Relaxed structures: Sb3W on amorphous HfSiO4

The learned potential PET-MAD made the oxide and the electrode by melting and quenching. DFT then relaxed the atoms toward forces of 0.1 eV/Å.

A periodic stack of oxide and electrode (Hf19O76Sb35Si19W12), relaxed in r2SCAN:
161
Lattice="10.5 0 0 0 10.5 0 0 0 28.0337" pbc="T T T"
Hf 3.661 8.238 0.202
Si 10.034 1.938 0.444
O 7.059 7.312 0.416
O 0.99 1.241 0.79
O 5.383 9.406 0.816
O 6.423 2.909 0.895
O 1.784 9.167 0.994
O 10.424 6.454 1.438
Hf 10.033 8.381 1.416
Si 6.734 8.609 1.357
O 8.22 9.326 1.354
Hf 5.386 1.269 1.455
O 3.632 6.826 1.522
O 9.03 1.687 1.629
O 3.448 1.188 2.12
O 5.612 5.323 2.302
Hf 1.769 0.033 2.566
O 6.647 0.419 2.576
O 8.676 4.702 2.612
Si 4.094 5.79 2.663
Hf 6.836 3.95 2.838
O 3.157 4.458 2.799
Si 9.745 5.878 2.8
O 10.366 9.901 2.751
O 6.443 8.091 2.867
Hf 8.509 0.391 3.15
O 5.324 2.551 3.182
O 8.923 7.314 3.151
Hf 3.426 2.699 3.571
O 0.365 5.743 3.936
O 2.502 9.277 3.857
O 1.596 1.509 4.011
Si 7.631 7.981 3.974
O 4.049 6.536 4.086
O 8.562 1.826 4.523
O 8.139 9.403 4.455
O 6.675 4.452 4.795
O 7.183 7.018 5.156
Si 2.29 8.971 5.439
O 3.307 2.397 5.545
Si 2.002 1.452 5.649
Si 3.779 6.551 5.676
O 0.935 8.114 5.698
O 9.556 4.527 5.764
Si 6.574 5.679 5.837
Hf 0.607 6.18 5.855
Hf 9.427 2.588 6.081
O 2.464 5.686 6.076
O 3.528 8.116 6.059
O 2.246 10.439 6.151
O 0.744 2.055 6.444
O 5.081 5.952 6.398
O 7.454 5.503 7.188
Si 8.94 4.924 7.331
O 10.099 5.983 7.658
O 8.802 3.369 7.807
Sb 1.07 10.063 9.484
Sb 2.673 1.954 9.819
Sb 8.209 9.213 9.845
Sb 4.056 9.782 9.857
Sb 9.094 1.431 10.152
Sb 8.134 4.611 10.731
Sb 3.114 6.584 10.839
Sb 5.963 6.996 11.159
Sb 5.338 3.151 11.255
Sb 10.154 7.485 11.297
W 0.841 1.232 11.899
W 1.734 9.203 12.045
Sb 10.468 3.809 12.105
W 3.831 0.83 12.195
Sb 6.58 10.379 12.228
W 7.826 2.404 12.495
W 9.305 10.036 12.462
W 4.304 8.739 12.646
W 4.331 5.199 12.984
W 6.886 4.846 13.229
Sb 2.661 3.044 13.352
W 0.018 8.277 13.93
W 5.404 2.534 13.993
Sb 9.572 5.715 14.129
Sb 2.554 7.258 14.161
Sb 5.973 7.252 14.296
Sb 0.721 0.379 14.428
Sb 8.025 9.275 14.723
Sb 3.901 10.451 14.828
Sb 7.976 2.962 15.159
W 3.329 4.715 15.342
W 5.883 4.915 15.731
Sb 0.556 4.237 16.248
Sb 6.255 0.617 16.256
Sb 10.125 8.076 16.845
Sb 4.375 2.816 16.968
Sb 9.958 0.615 17.232
Sb 6.52 7.395 17.434
Sb 3.648 6.413 17.558
Sb 2.174 0.476 18.069
Sb 7.037 4.234 18.44
Sb 9.917 5.38 18.578
Sb 1.712 8.235 18.866
Sb 8.007 1.57 19.3
O 7.146 7.053 19.361
Sb 3.874 4.331 19.554
Sb 2.101 2.168 20.394
Sb 9.981 3.173 20.541
O 6.769 9.372 20.714
Si 6.942 7.762 20.79
O 5.656 7.127 21.535
O 8.283 7.486 21.713
Hf 6.789 0.267 22.088
O 2.632 5.775 22.134
O 10.222 9.349 22.191
O 5.757 4.068 22.346
Hf 4.62 5.671 22.273
O 0.177 6.704 22.317
O 4.96 0.742 22.369
Si 9.609 7.878 22.5
O 7.523 2.08 22.882
Si 1.341 5.862 23.06
O 2.57 10.394 23.17
O 0.722 1.844 23.403
Si 3.799 0.905 23.479
Hf 9.424 2.876 23.527
Si 6.712 3.46 23.465
O 0.787 4.387 23.46
O 7.236 9.513 23.537
Hf 0.659 10.393 23.605
O 3.326 2.442 23.705
O 8.071 4.325 23.747
O 4.53 6.055 24.182
O 9.351 8.004 24.187
O 9.293 0.881 24.502
O 1.703 6.648 24.473
Si 7.873 8.635 24.721
Hf 1.791 3.07 24.761
O 5.946 3.125 24.83
O 4.432 0.461 24.945
O 7.113 7.338 25.237
O 0.913 9.495 25.382
O 10.057 3.346 25.464
Hf 3.56 6.004 25.84
Hf 0.51 7.439 25.943
Si 8.645 0.652 25.973
O 2.542 4.357 25.982
O 8.176 9.597 26.003
O 2.199 1.439 26.112
Si 3.736 0.841 26.338
O 7.54 1.66 26.467
O 10.049 5.814 26.488
Si 9.489 4.311 26.669
Hf 6.206 3.116 26.805
O 7.843 4.536 26.807
O 5.183 4.912 26.8
Hf 6.598 6.359 26.835
O 2.252 7.336 26.918
O 4.811 7.389 26.856
O 9.851 0.895 27.115
O 3.266 10.023 27.167
O 4.721 1.679 27.324
Hf 1.196 10.277 27.28
O 10.348 8.662 27.497
O 10.02 3.472 27.976

A periodic stack of oxide and electrode (Hf19O76Sb35Si19W12), relaxed in r2SCAN:
161
Lattice="10.5 0 0 0 10.5 0 0 0 27.2916" pbc="T T T"
O 1.337 4.503 0.244
O 5.076 0.869 0.292
O 8.777 0.981 0.309
O 3.858 5.276 0.333
O 2.462 10.459 0.279
O 1.734 7.505 0.375
O 3.284 2.657 0.799
O 7.516 8.785 0.81
Si 2.756 4.231 0.901
Hf 5.742 9.519 0.883
Hf 1.167 9.326 1.126
O 9.886 3.071 1.424
Hf 8.559 7.277 1.461
Si 9.591 1.511 1.594
O 5.822 3.871 1.733
Hf 4.972 2.163 1.943
O 9.456 5.42 1.901
O 0.379 0.63 2.005
O 6.886 6.344 2.063
O 6.395 0.679 2.398
O 2.777 4.402 2.51
O 10.005 8.426 2.493
O 4.836 8.861 2.518
Si 6.36 5.013 2.793
O 8.751 1.576 3.025
O 2.455 9.925 3.053
Hf 9.472 4.036 3.359
Si 7.513 0.603 3.568
O 7.548 4.23 3.559
Si 3.785 9.13 3.655
O 8 9.564 3.735
O 4.38 2.107 3.822
Si 1.929 4.243 3.845
O 1.047 2.837 3.864
O 0.77 5.383 3.898
O 5.183 5.381 3.868
Hf 1.293 0.779 4.029
Si 9.479 8.92 3.982
O 3.183 7.823 4.396
O 10.378 10.098 4.598
O 9.405 7.603 4.901
O 4.449 10.04 4.853
O 7.046 1.237 4.954
O 2.946 4.408 5.074
Si 4.467 5.001 5.264
O 9.517 4.407 5.353
Hf 5.333 1.933 5.567
O 2.204 0.478 5.731
Hf 10.433 6.109 5.662
O 5.282 3.844 6.023
Si 3.112 7.428 5.985
O 4.288 6.322 6.209
Si 3.563 10.266 6.246
O 1.659 6.85 6.288
O 3.382 8.782 6.874
O 4.45 0.86 7.008
Sb 7.69 5.455 7.343
Sb 7.162 2.768 8.274
Sb 10.227 5.293 8.597
Sb 0.65 9.736 9.13
Sb 0.05 2.315 9.232
Sb 6.065 6.02 9.608
Sb 8.347 10.06 9.556
Sb 3.466 3.624 9.662
Sb 3.154 6.583 9.813
Sb 0.013 7.173 10.603
W 5.986 3.487 10.69
Sb 5.721 0.607 10.776
W 8.201 2.086 10.847
Sb 7.672 7.801 11.371
W 10.442 0.693 11.641
Sb 2.683 10.243 11.783
Sb 1.397 3.257 12.044
Sb 8.079 4.657 12.141
Sb 3.973 7.655 12.301
W 3.954 2.063 12.46
W 8.134 10.412 12.479
W 6.712 2.231 13.063
W 9.466 2.527 13.21
Sb 4.951 4.555 13.183
Sb 0.37 9.291 13.602
Sb 5.462 10.351 13.924
W 1.546 1.295 14.059
Sb 1.924 6.433 14.196
W 4.599 2.288 14.875
Sb 8.312 8.995 14.9
W 7.229 3.82 15.004
Sb 9.63 5.288 15.167
W 7.817 1.239 15.286
Sb 2.243 3.688 15.417
Sb 6.412 6.684 15.401
W 10.05 2.663 15.67
Sb 3.162 0.027 15.99
Sb 0.075 0.154 16.458
Sb 3.301 7.159 16.679
Sb 5.687 4.39 17.313
Sb 9.842 7.1 17.424
Sb 6.729 0.23 17.668
Sb 8.058 2.799 17.786
Sb 4.097 1.882 17.918
Sb 1.227 3.2 18.023
Sb 7.039 7.134 18.188
Sb 1.62 5.983 18.738
O 0.085 1.345 20.393
O 0.879 9.199 20.53
O 10.075 4.024 20.788
O 4.682 3.232 21
O 9.675 6.649 21.084
O 7.553 4.939 21.175
Si 0.293 -0.001 21.266
Si 0.298 2.683 21.358
O 1.949 2.869 21.36
Si 9.115 5.176 21.495
O 9.411 9.724 21.842
Si 3.48 2.579 21.864
Hf 5.808 4.554 22.047
Hf 0.395 7.898 22.014
O 3.689 0.996 22.133
O 4.636 6.079 22.205
O 2.425 8.428 22.484
O 1.154 0.281 22.662
O 10.018 2.191 22.693
O 1.297 6.171 22.925
O 9.396 5.082 23.103
O 3.777 3.393 23.282
Hf 3.262 6.848 23.374
Hf 3.104 10.138 23.414
O 6.919 0.296 23.451
Hf 8.517 9.589 23.582
O 1.12 3.724 23.751
Si 0.355 5.106 23.802
O 7.297 8.021 23.797
O 6.498 4.37 23.86
O 10.146 8.258 23.955
O 4.583 8.451 23.973
Hf 0.62 1.836 24.336
O 4.611 0.69 24.806
Si 3.449 3.756 24.839
Si 6.005 8.129 24.761
O 2.071 0.392 24.931
O 9.376 0.436 24.912
Si 6.217 0.5 24.878
O 3.346 5.387 24.901
O 2.258 7.683 25.121
O 0.164 5.6 25.331
O 2.344 2.763 25.515
O 5.761 6.725 25.573
O 7.139 1.594 25.696
Hf 6.242 4.721 25.725
O 6.393 9.515 25.654
O 4.745 3.356 25.766
Hf 0.334 7.69 25.831
O 9.842 2.658 25.853
Si 8.733 1.459 26.043
Hf 3.379 1.232 26.457
O 7.891 4.39 26.649
Hf 3.38 6.954 26.677
O 10.452 9.282 26.918
O 9.402 6.745 27.046
Hf 9.838 4.659 27.209
O 4.484 8.426 27.15

A periodic stack of oxide and electrode (Hf19O76Sb35Si19W12), relaxed in r2SCAN:
161
Lattice="10.5 0 0 0 10.5 0 0 0 27.508" pbc="T T T"
O 5.414 9.746 0.046
Hf 0.872 2.214 0.397
O 2.865 5.577 0.445
O 9.467 1.969 0.535
Hf 10.312 6.783 0.917
O 7.884 10.012 0.91
Si 2.014 9.429 0.982
O 4.985 7.397 1.208
O 1.169 8.105 1.287
Si 4.909 9.001 1.397
O 1.113 0.216 1.581
O 8.709 7.506 1.551
O 3.403 9.417 1.798
O 7.332 2.935 1.886
O 1.9 2.85 2.01
O 4.521 3.829 1.962
Hf 3.968 5.962 1.975
O 0.054 5.213 2.101
Si 6.086 3.743 2.527
O 5.867 9.432 2.624
Si 3.305 2.849 2.716
Hf 8.011 9 2.69
O 6.252 5.358 2.787
O 4.077 1.466 2.869
Si 0.415 0.188 3.16
O 9.846 9.506 3.236
O 10.13 1.583 3.375
O 2.884 6.716 3.395
Si 10.264 5.256 3.681
O 7.443 0.459 3.836
Hf 8.312 2.196 3.786
O 6.107 2.955 3.939
O 8.647 5.026 3.893
Hf 5.331 0.475 4.014
O 7.442 7.48 3.974
O 3.167 3.748 4.07
Si 7.241 5.916 4.089
O 1.636 0.013 4.195
O 0.342 6.667 4.255
O 0.523 4.07 4.507
Si 1.91 6.878 4.704
O 4.11 9.641 4.694
Si 2.009 4.089 5.192
Si 2.615 9.776 5.291
O 6.514 5.287 5.382
O 2.041 8.263 5.493
O 8.058 2.658 5.677
O 2.276 5.616 5.674
O 5.14 1.514 5.75
Hf 6.24 3.392 5.988
O 2.215 3.018 6.352
O 2.709 0.156 6.634
Hf 3.634 1.902 7.103
Sb 9.023 0.365 7.294
O 4.993 3.349 7.476
Sb 6.664 10.328 8.693
Sb 10.408 2.564 9.028
Sb 10.27 9.249 9.194
Sb 2.421 5.288 9.626
Sb 2.823 2.307 9.897
Sb 7.541 3.318 10.233
Sb 2.463 9.339 10.15
W 8.692 0.836 10.483
Sb 10.134 5.141 10.499
Sb 7.925 8.584 10.839
W 0.72 0.839 11.224
Sb 4.894 3.448 11.822
Sb 4.065 6.256 11.751
Sb 6.165 0.228 11.972
W 9.801 2.899 12.203
Sb 0.695 8.666 12.435
Sb 1.988 2.8 12.92
W 8.981 10.465 12.918
W 7.248 2.488 12.999
Sb 7.318 5.271 13.322
W 0.821 0.558 13.899
Sb 10.186 4.925 14.21
Sb 5.401 8.787 14.198
Sb 2.621 6.144 14.366
Sb 8.355 8.375 14.634
Sb 4.882 2.095 14.807
W 9.283 2.143 14.773
W 7.103 0.515 15.035
Sb 2.632 9.177 15.02
W 6.996 3.632 15.695
Sb 5.342 6.13 15.691
Sb 1.534 2.362 16.018
W 8.168 6.002 16.042
Sb 9.782 10.286 16.311
W 9.665 3.846 16.709
W 7.927 1.857 17.27
Sb 6.063 10.049 17.431
Sb 0.04 6.728 17.512
Sb 3.229 9.384 17.83
Sb 5.254 3.272 17.934
Sb 4.256 6.752 18.288
Sb 7.249 7.459 18.326
Sb 1.434 4.442 18.448
Sb 0.01 1.781 18.558
Sb 7.775 4.553 18.59
Sb 6.67 1.406 19.66
O 1.144 5.164 20.703
O 0.444 8.145 20.786
Si 0.475 6.574 21.21
O 5.895 9.462 21.338
O 3.226 0.105 21.39
O 9.426 6.182 21.38
O 8.587 9.399 21.389
O 0.572 0.004 21.76
Si 10.162 9.167 21.824
O 1.732 2.398 21.873
O 3.842 8.059 22.038
Si 4.367 9.571 21.979
Si 1.936 0.812 22.118
Si 7.23 8.882 22.121
O 6.681 4.44 22.403
O 7.184 7.298 22.534
Hf 1.259 4.208 22.629
O 1.356 6.582 22.643
O 9.443 3.533 22.656
O 3.237 4.84 22.748
Hf 8.298 5.421 22.774
O 7.743 1.465 23.239
O 10.014 8.507 23.311
O 5.222 2.229 23.405
Hf 4.997 4.128 23.386
O 4.583 10.17 23.473
Hf 3.414 6.906 23.591
Si 8.952 2.374 23.692
O 7.027 9.398 23.679
O 2.154 0.709 23.807
O 10.218 1.424 23.996
O 10.256 5.38 24.012
O 5.187 6.049 24.114
Hf 6.18 0.761 24.232
O 2.11 8.504 24.274
O 1.589 3.26 24.504
Hf 0.512 7.282 24.499
Hf 6.527 7.557 24.642
Si 1.138 1.698 24.684
O 7.887 5.997 24.754
O 2.199 6.083 25.077
O 4.567 8.2 25.057
O 8.569 3.081 25.175
Hf 3.337 9.771 25.222
O 4.278 3.813 25.412
O 4.448 1.035 25.656
Hf 9.313 4.927 25.862
O 7.193 0.668 26.128
O 1.124 1.208 26.189
O 7.26 8.476 26.236
Hf 2.451 4.557 26.3
Si 4.412 2.479 26.412
O 10.21 6.757 26.378
O 0.559 4.055 26.88
O 2.397 9.536 26.946
Si 7.012 9.823 27.092
O 3.006 2.708 27.191
Hf 7.771 2.573 27.278
O 5.748 2.672 27.258
O 8.146 4.518 27.334

A periodic stack of oxide and electrode (Hf19O76Sb35Si19W12), relaxed in r2SCAN:
161
Lattice="10.5 0 0 0 10.5 0 0 0 26.8799" pbc="T T T"
Si 5.658 7.341 0.032
O 8.804 2.519 0.137
Si 10.284 1.946 0.328
O 3.316 3.48 0.271
O 10.148 0.309 0.512
O 9.315 7.001 0.481
O 6.123 2.86 0.734
O 2.904 10.461 0.716
O 1.221 5.028 0.829
Hf 4.493 1.755 0.867
Si 7.646 3.154 1.076
O 7.96 4.708 1.212
Hf 0.485 6.787 1.345
O 6.123 7.561 1.605
O 8.726 9.126 1.733
O 0.425 2.442 1.752
O 0.94 8.992 1.897
Si 10.053 9.971 1.917
O 5.75 0.595 2.142
O 3.335 5.536 2.052
Hf 7.894 6.467 2.09
Si 2.525 9.644 2.081
Hf 2.196 3.645 2.18
O 3.59 8.486 2.304
O 3.339 2.127 2.42
O 7.939 2.283 2.549
O 9.71 6.443 2.943
O 10.086 0.382 3.248
Si 6.65 1.36 3.241
O 0.6 4.181 3.444
Hf 5.255 8.311 3.435
O 2.317 10.454 3.495
Hf 9.94 2.6 3.644
O 7.035 5.372 3.556
Si 3.196 5.888 3.659
O 1.728 6.606 3.823
O 7.324 7.94 3.812
O 5.84 2.406 4.136
O 7.438 0.334 4.231
O 3.033 4.326 4.2
O 4.445 6.723 4.217
O 9.001 4.054 4.727
Hf 0.081 5.765 4.713
O 4.569 9.717 4.653
Si 3.23 0.075 4.918
O 0.761 1.929 4.995
Si 7.643 4.95 4.954
O 9.865 8.427 4.951
Si 8.291 7.978 5.115
Hf 0.28 10.306 5.126
O 3.57 1.581 5.444
O 8.492 6.355 5.546
Si 7.662 0.139 5.86
Hf 2.241 3.285 5.873
O 2.058 10.003 5.908
O 6.677 4.221 5.976
O 9.229 0.501 6.114
Hf 5.459 2.619 6.055
O 0.9 4.697 6.106
O 7.558 9.015 6.137
O 6.604 1.068 6.622
O 3.944 3.759 6.777
Sb 2.434 6.663 7.638
Sb 5.588 6.599 7.71
Sb 4.197 9.117 8.044
W 3.924 4.56 8.792
Sb 6.935 4.142 8.973
Sb 1.295 3.394 9.056
Sb 4.22 1.744 9.522
Sb 7.089 1.289 9.816
Sb 9.556 6.626 9.973
W 4.016 7.253 9.971
Sb 6.855 8.177 9.963
Sb 1.407 8.742 10.116
W 1.842 5.856 10.294
Sb 5.388 5.06 11.174
W 3.07 3.706 11.349
Sb 3.942 9.593 11.624
Sb 1.095 1.807 11.699
Sb 9.46 9.683 11.737
Sb 9.016 4.353 11.908
W 0.456 7.056 12.396
W 5.646 7.521 12.407
Sb 7.381 1.648 12.629
W 3.043 6.651 12.624
W 8.267 7.322 12.552
Sb 4.363 1.809 12.944
W 1.534 9.439 12.903
W 1.04 4.481 12.979
Sb 6.991 9.466 13.921
Sb 3.698 4.377 14.118
W 9.405 5.585 14.314
Sb 3.807 8.555 14.449
Sb 6.695 5.946 14.509
Sb 1.971 1.067 14.782
Sb 10.065 8.426 14.778
Sb 9.126 2.964 15.227
Sb 1.608 6.364 15.208
W 1.232 3.681 15.516
Sb 5.695 2.025 16.551
Sb 5.655 7.652 16.947
Sb 9.694 5.177 17.081
Sb 2.191 10.125 17.278
Sb 3.354 3.615 17.393
Sb 1.051 2.238 18.102
Sb 7.623 3.376 18.254
Sb 4.8 10.337 18.259
Sb 3.92 6.115 18.689
Sb 6.711 5.971 19.12
O 10.255 8.205 19.806
O 8.001 9.687 20.481
O 6.467 1.242 20.692
O 4.554 3.084 20.736
Si 9.49 9.266 20.808
Si 0.365 7.343 21.09
O 0.19 5.777 21.172
O 1.481 3.154 21.336
Si 6.871 10.375 21.447
O 10.456 10.405 21.363
Si 5.88 2.541 21.468
O 5.646 9.303 21.57
O 1.64 8.08 21.701
O 7.027 3.621 21.822
O 2.892 0.552 21.949
O 9.544 8.043 22.034
Hf 3.173 2.495 22.079
O 2.921 5.1 22.44
Hf 0.942 4.529 22.557
Hf 1.476 9.95 22.566
O 4.393 7.327 22.839
O 7.36 0.216 22.946
O 5.211 2.068 22.931
Si 5.517 8.49 22.974
O 6.957 7.869 23.33
Si 3.938 5.881 23.389
O 10.344 3.272 23.703
Hf 6.968 4.196 23.704
Hf 8.801 7.325 23.809
O 2.332 2.984 23.935
O 5.182 5.027 23.893
O 0.948 0.71 24.043
O 8.411 5.446 23.996
O 0.5 6.56 24.014
O 4.954 9.578 24.096
Si 0.918 2.283 24.404
O 2.137 8.773 24.427
Hf 6.303 0.931 24.514
O 2.991 6.195 24.773
O 7.101 2.67 24.852
Si 1.656 7.259 24.876
O 9.492 8.669 25.064
Hf 3.567 9.765 25.625
O 4.532 1.002 25.793
O 0.776 2.339 26.035
O 7.236 10.482 25.986
O 7.018 7.589 26.098
O 1.677 7.256 26.519
O 4.486 8.383 26.541
Hf 8.335 9.019 26.559
Hf 3.158 5.386 26.811
O 5.052 5.871 26.756

A periodic stack of oxide and electrode (Hf19O76Sb35Si19W12), relaxed in r2SCAN:
161
Lattice="10.5 0 0 0 10.5 0 0 0 28.1709" pbc="T T T"
O 0.283 7.63 0.007
Hf 9.029 5.93 0.214
O 2.013 9.915 0.281
O 0.094 2.851 0.381
O 7.617 4.623 0.619
O 4.888 8.409 0.569
Si 6.291 3.759 0.901
O 4.873 4.664 1.07
O 9.88 0.026 1.308
Hf 1.523 6.673 1.581
O 8.107 7.213 1.662
O 3.635 6.598 1.847
Hf 8.346 9.198 1.794
Si 2.257 9.944 1.886
Hf 10.397 1.889 2.021
O 10.318 5.702 2.018
O 6.549 9.868 2.003
Si 5.131 9.046 2.103
O 6.335 2.993 2.304
O 2.297 4.57 2.34
Si 3.856 5.059 2.358
O 1.372 8.644 2.353
O 3.787 9.919 2.354
O 1.62 0.814 2.536
O 8.637 1.978 2.791
O 5.328 8.014 3.304
Si 7.505 2.938 3.442
O 9.325 8.553 3.5
O 8.072 4.451 3.651
Hf 8.448 6.398 3.655
O 1.807 6.689 3.703
O 0.595 2.835 3.761
O 4.561 4.77 3.751
Hf 0.996 4.859 4.032
Hf 0.601 8.153 4.391
Hf 1.907 1.442 4.544
O 3.728 1.887 4.53
O 1.942 9.824 4.672
O 6.939 2.225 4.76
O 10.112 6.222 4.758
O 7.277 7.057 5.018
O 2.416 4.479 5.31
Si 4.027 4.852 5.334
Hf 5.533 7.866 5.313
O 5.04 10.007 5.357
Hf 5.275 1.866 5.728
O 4.304 6.381 5.748
O 4.838 3.751 6.177
O 1.318 0.947 6.395
O 0.62 8.666 6.357
Si 1.706 9.863 6.359
Si 4.678 9.883 6.979
O 3.067 9.561 7.16
O 5.504 8.54 7.288
O 5.056 0.874 7.478
Sb 8.321 2.253 8.398
Sb 5.758 6.427 9.468
Sb 8.363 10.064 9.5
Sb 6.024 3.448 9.566
Sb 2.795 3.747 9.597
Sb 1.4 7.425 9.782
Sb 0.618 0.499 9.865
Sb 10.383 3.302 10.153
Sb 3.682 9.098 10.618
W 3.537 6.191 10.972
Sb 7.993 6.429 11.475
Sb 4.318 1.917 11.652
Sb 6.861 10.276 11.937
W 5.767 4.788 11.984
Sb 0.894 6.088 12.298
W 5.419 7.644 12.317
W 2.963 4.227 12.478
Sb 1.589 10.2 12.46
Sb 7.487 2.873 13.111
Sb 0.684 2.687 13.153
Sb 8.116 8.275 13.708
W 3.895 6.25 13.836
W 3.156 1.54 14.118
W 4.948 3.522 14.25
W 6.873 5.601 14.214
Sb 4.099 9.235 14.31
Sb 0.968 7.978 14.607
Sb 9.469 4.724 15.064
Sb 2.404 4.191 15.294
W 5.96 7.683 15.478
Sb 9.023 1.55 15.691
W 6.983 3.682 15.991
Sb 5.17 1.423 16.084
Sb 1.503 0.757 16.203
W 3.164 7.171 16.18
W 4.938 5.316 16.38
Sb 7.203 9.865 16.54
Sb 0.455 6.743 17.238
Sb 7.471 6.268 17.342
Sb 2.001 9.055 18.107
Sb 4.941 7.928 18.154
Sb 8.578 2.679 18.418
Sb 1.657 2.503 18.545
Sb 2.854 5.315 18.56
Sb 5.688 3.888 18.713
Sb 4.422 1.259 18.842
Sb 7.378 0.197 19.225
O 9.127 8.107 20.521
O 5.847 6.578 21.034
Hf 7.815 6.702 21.043
O 0.409 10.133 21.027
O 8.694 4.975 21.235
Si 10.038 8.893 21.6
O 2.49 2.017 21.849
O 10.03 2.744 22.038
Hf 0.746 1.215 22.132
O 4.327 3.97 22.089
O 5.089 1.398 22.165
Si 9.653 4.287 22.345
Hf 4.556 5.897 22.298
Si 3.91 2.46 22.431
O 2.755 6.618 22.369
O 0.461 7.826 22.398
O 0.517 5.157 22.466
O 9.092 9.64 22.736
Si 1.249 6.529 22.939
O 7.873 7.372 22.881
O 6.563 9.642 23.539
Si 7.964 8.822 23.587
O 8.829 4.325 23.755
O 1.023 0.414 23.896
Hf 5.92 0.923 23.904
O 7.519 1.985 23.895
O 5.506 6.253 23.989
O 3.871 2.296 24.11
O 1.294 6.496 24.562
Si 7.925 3.349 24.669
O 6.501 4.037 25.056
O 3.866 4.694 25.074
O 8.436 8.753 25.148
Si 5.421 5.238 25.23
Si 3.229 3.23 25.308
O 1.631 3.285 25.33
Si 1.436 10.426 25.36
O 3.025 10.355 25.586
O 5.541 0.914 25.912
O 0.845 8.945 25.916
O 8.815 2.976 25.967
Hf 1.363 6.93 26.436
O 6.153 8.762 26.447
O 0.562 0.836 26.475
Hf 0.118 3.221 26.628
Si 7.715 8.415 26.564
O 3.752 2.701 26.739
O 5.521 5.793 26.728
O 3.303 7.785 26.665
Hf 4.39 9.579 26.885
O 10.44 5.227 26.984
O 8.085 6.905 26.985
Si 5.007 1.786 27.197
Hf 0.117 9.736 27.724
O 6.118 2.742 27.842
O 8.507 9.292 27.762
O 2.347 5.904 27.958
Hf 4.273 6.59 28.001
O 4.522 0.601 28.157

A periodic stack of oxide and electrode (Hf19O76Sb35Si19W12), relaxed in r2SCAN:
161
Lattice="10.5 0 0 0 10.5 0 0 0 27.1718" pbc="T T T"
O 4.883 3.049 0.232
Si 3.293 3.366 0.229
O 2.843 7.588 0.21
O 6.877 4.634 0.309
Si 6.008 6.023 0.259
Si 2.481 9.169 0.344
Si 6.491 3.06 0.415
O 2.802 4.909 0.488
O 6.935 7.258 0.656
O 10.156 5.271 0.876
Si 9.933 9.474 0.984
O 6.327 9.96 1.033
Si 3.229 6.325 1.21
O 1.094 9.478 1.239
O 3.592 9.956 1.209
O 4.824 6.083 1.383
O 2.744 2.513 1.514
O 9.22 8.252 1.709
O 7.121 2.469 1.775
O 9.629 0.288 1.895
Si 4.992 10.073 2.002
Hf 7.311 8.292 2.274
O 10.445 2.469 2.361
Hf 10.392 4.446 2.624
O 2.482 6.697 2.573
O 4.945 0.847 2.947
Hf 8.511 1.742 2.912
O 5.202 8.741 2.951
Hf 0.843 0.53 3.098
Si 2.808 3 3.053
O 1.815 4.253 3.229
O 7.708 10.125 3.462
O 4.26 3.307 3.685
O 7.172 6.967 3.708
O 8.797 3.712 3.767
O 2.378 1.642 3.892
O 0.053 5.941 4.047
O 1.087 9.42 4.148
O 4.449 6.247 4.389
O 10.02 1.083 4.531
Hf 2.265 6.176 4.519
O 7.375 1.767 4.719
Hf 4.372 1.215 4.832
Hf 4.734 8.307 4.942
Si 7.307 0.119 4.956
Si 7.178 6.647 5.295
O 5.802 10.215 5.328
Hf 4.666 4.446 5.367
O 3.364 10.1 5.528
O 2.743 4.652 5.631
O 6.84 5.036 5.597
Si 10.016 6.251 5.572
Hf 8.315 3.529 5.674
O 3.046 7.666 5.734
O 8.657 7.079 5.77
O 0.755 7.161 6.046
Hf 1.63 9.118 5.998
O 5 2.58 6.078
O 6.144 7.59 6.083
O 8.396 10.23 6.079
Si 9.691 0.743 6.15
O 9.703 4.802 6.213
O 0.438 0.003 6.818
O 9.194 2.137 6.784
Sb 4.249 5.384 8.164
Sb 2.104 8.123 9.247
Sb 0.146 5.373 9.333
Sb 8.57 7.583 9.492
Sb 5.008 7.636 9.803
Sb 1.786 2.937 10.016
Sb 7.543 10.489 10.133
Sb 5.482 4.067 10.381
W 2.778 5.647 10.39
Sb 10.385 10.447 10.589
Sb 4.049 1.529 11.174
W 0.422 7.486 11.37
Sb 8.518 5.725 11.754
W 0.692 4.744 12.017
W 8.286 8.612 12.147
W 4.828 6.137 12.173
Sb 2.325 9.306 12.341
W 3.195 3.953 12.355
Sb 9.882 2.262 12.823
Sb 5.436 8.832 12.755
Sb 7.501 0.706 12.928
W 2.493 6.548 13.206
W 10.241 9.667 13.302
Sb 6.089 3.944 13.442
W 6.915 6.718 13.854
W 10.293 6.951 13.854
Sb 3.639 2.025 14.323
Sb 1.358 4.467 14.764
W 4.4 7.354 14.928
W 4.082 4.843 14.995
Sb 8.598 4.797 15.055
Sb 8.449 8.703 15.124
Sb 0.59 1.135 15.158
Sb 1.742 8.48 15.166
Sb 6.851 1.547 16.181
Sb 5.297 9.579 16.442
Sb 6.241 5.809 16.528
Sb 10.366 6.339 16.683
Sb 9.435 1.275 17.54
Sb 3.384 3.932 17.63
Sb 3.022 0.534 17.704
Sb 3.555 7.009 17.784
Sb 9.427 8.991 18.193
Sb 5.931 2.839 18.567
Sb 6.113 8.615 18.98
Sb 1.792 8.885 19.146
Sb 4.808 0.532 19.924
O 9.166 3.621 20.197
O 1.732 1.936 20.844
O 8.969 6.301 20.773
O 9.851 0.649 20.994
Si 8.394 4.763 21.038
O 6.811 4.636 21.237
Hf 10.385 2.519 21.34
O 3.74 3.296 21.885
O 7.486 10.388 21.943
Si 2.582 2.256 22.197
Si 8.99 0.341 22.319
Si 9.628 6.363 22.293
O 5.942 1.965 22.437
O 9.243 4.73 22.53
O 0.698 6.611 22.489
Hf 5.51 3.908 22.585
Si 6.315 0.486 22.906
O 9.034 1.943 22.908
O 1.252 3.062 22.936
O 5.132 9.922 23.046
O 8.768 7.345 23.229
O 2.918 1.113 23.316
O 9.628 9.887 23.413
O 4.298 5.203 23.67
O 6.282 6.885 23.733
O 1.729 9.017 23.727
Hf 1.734 6.995 24.133
O 6.764 3.869 24.173
Hf 3.541 9.897 24.236
O 7.119 0.779 24.348
Si 7.677 7.325 24.437
O 3.744 7.625 24.389
Si 4.906 6.454 24.462
Hf 8.098 2.661 24.666
Hf 1.024 3.053 24.929
Hf 0.252 9.788 25.003
O 0.235 1.272 25.144
O 1.202 5.203 25.051
O 7.377 8.715 25.196
O 9.639 3.749 25.484
O 8.254 6.262 25.509
O 0.342 7.571 25.47
O 4.863 10.238 25.737
O 5.242 6.151 26.016
O 2.604 2.839 26.065
Hf 10.02 5.725 26.145
O 2.198 9.815 26.072
Hf 6.703 10.292 26.12
O 7.178 2.056 26.466
O 9.488 9.753 26.653
